Relaxed structures from a DFT study of these cases:
- a (110) superlattice of perovskite SrTiO3 and LaAlO3; 2 and 2 cation planes in turn, stress-free
- perovskite LaAlO3; stress-free

They can include metastable forms, forms that only their symmetry keeps from distorting, and reference structures, such as a clean host or a free molecule. Many lattices were held, and may come from another functional. Learned potentials proposed many of the starting structures, and made any amorphous part.

A crystal, started in the perovskite structure (AlLaSrTiO6), loosely relaxed in PBEsol with the lattice free:
{"group": "P2/c", "cell": {"a": 7.718, "b": 10.835, "c": 5.394, "beta": 90.21}, "sites": [["Al", "4g", 0.2502, 0.3775, 0.2509], ["La", "2e", 0, 0.3807, 0.75], ["La", "2f", 0.5, 0.3799, 0.75], ["O", "2e", 0, 0.1434, 0.75], ["O", "2e", 0, 0.3731, 0.25], ["O", "2f", 0.5, 0.1191, 0.75], ["O", "2f", 0.5, 0.3903, 0.25], ["O", "4g", 0.2383, 0.012, 0.0231], ["O", "4g", 0.2417, 0.4858, 0.5299], ["O", "4g", 0.2597, 0.2693, 0.9731], ["O", "4g", 0.2602, 0.2431, 0.4757], ["Sr", "2e", 0, 0.131, 0.25], ["Sr", "2f", 0.5, 0.1279, 0.25], ["Ti", "4g", 0.2498, 0.128, 0.7453]]}

A crystal, started in the perovskite structure (AlLaSrTiO6), loosely relaxed in PBEsol with the lattice free:
{"group": "P2_1/c", "cell": {"a": 10.835, "b": 5.424, "c": 7.682, "beta": 90.17}, "sites": [["Al", "4e", 0.1226, 0.2497, 0.2501], ["La", "4e", 0.1198, 0.7494, 0.9994], ["O", "4e", 0.0046, 0.5097, 0.7272], ["O", "4e", 0.1183, 0.2054, 0.5002], ["O", "4e", 0.2396, 0.5095, 0.2702], ["O", "4e", 0.248, 0.0072, 0.2303], ["O", "4e", 0.3684, 0.714, 0.0002], ["O", "4e", 0.4962, 0.0071, 0.7678], ["Sr", "4e", 0.3706, 0.2476, 0.9995], ["Ti", "4e", 0.3717, 0.7483, 0.7499]]}

A crystal, started in the perovskite structure (AlLaSrTiO6), relaxed in PBEsol with the lattice free:
{"group": "P2/m", "cell": {"a": 5.427, "b": 7.677, "c": 10.837, "beta": 90.05}, "sites": [["Al", "4o", 0.2501, 0.2501, 0.1226], ["La", "2m", 0.2502, 0, 0.8803], ["La", "2n", 0.2497, 0.5, 0.8802], ["O", "2i", 0, 0.225, 0], ["O", "2j", 0.5, 0.2731, 0], ["O", "2k", 0, 0.2295, 0.5], ["O", "2l", 0.5, 0.2673, 0.5], ["O", "2m", 0.2879, 0, 0.6331], ["O", "2m", 0.2968, 0, 0.1193], ["O", "2n", 0.2033, 0.5, 0.1173], ["O", "2n", 0.2121, 0.5, 0.63], ["O", "4o", 0.0011, 0.2301, 0.7562], ["O", "4o", 0.4987, 0.2724, 0.7562], ["Sr", "2m", 0.2474, 0, 0.3704], ["Sr", "2n", 0.2529, 0.5, 0.3708], ["Ti", "4o", 0.2499, 0.25, 0.6283]]}

A crystal, started in the perovskite structure (AlLaSrTiO6), relaxed in r2SCAN+rVV10 with the lattice free:
{"group": "P2/m", "cell": {"a": 5.424, "b": 7.693, "c": 10.853, "beta": 90.04}, "sites": [["Al", "4o", 0.2501, 0.25, 0.1227], ["La", "2m", 0.2507, 0, 0.8805], ["La", "2n", 0.2492, 0.5, 0.8804], ["O", "2i", 0, 0.2306, 0], ["O", "2j", 0.5, 0.2678, 0], ["O", "2k", 0, 0.2337, 0.5], ["O", "2l", 0.5, 0.2638, 0.5], ["O", "2m", 0.2802, 0, 0.6325], ["O", "2m", 0.2869, 0, 0.1194], ["O", "2n", 0.2132, 0.5, 0.1177], ["O", "2n", 0.2198, 0.5, 0.6299], ["O", "4o", 0.0005, 0.2345, 0.7563], ["O", "4o", 0.4994, 0.2676, 0.7563], ["Sr", "2m", 0.2482, 0, 0.3702], ["Sr", "2n", 0.252, 0.5, 0.3704], ["Ti", "4o", 0.2499, 0.25, 0.6282]]}

A crystal, started in the perovskite structure (AlLaSrTiO6), relaxed in LDA with the lattice free:
{"group": "P2/m", "cell": {"a": 5.374, "b": 7.607, "c": 10.759, "beta": 90.42}, "sites": [["Al", "4o", 0.2506, 0.2504, 0.1228], ["La", "2m", 0.2506, 0, 0.8809], ["La", "2n", 0.2486, 0.5, 0.8797], ["O", "2i", 0, 0.2221, 0], ["O", "2j", 0.5, 0.2604, 0], ["O", "2k", 0, 0.2198, 0.5], ["O", "2l", 0.5, 0.2522, 0.5], ["O", "2m", 0.2823, 0, 0.6448], ["O", "2m", 0.2887, 0, 0.1276], ["O", "2n", 0.2119, 0.5, 0.1098], ["O", "2n", 0.2175, 0.5, 0.6172], ["O", "4o", 0.0004, 0.2437, 0.7559], ["O", "4o", 0.4984, 0.2785, 0.756], ["Sr", "2m", 0.2492, 0, 0.3692], ["Sr", "2n", 0.2528, 0.5, 0.3715], ["Ti", "4o", 0.2492, 0.2497, 0.6279]]}
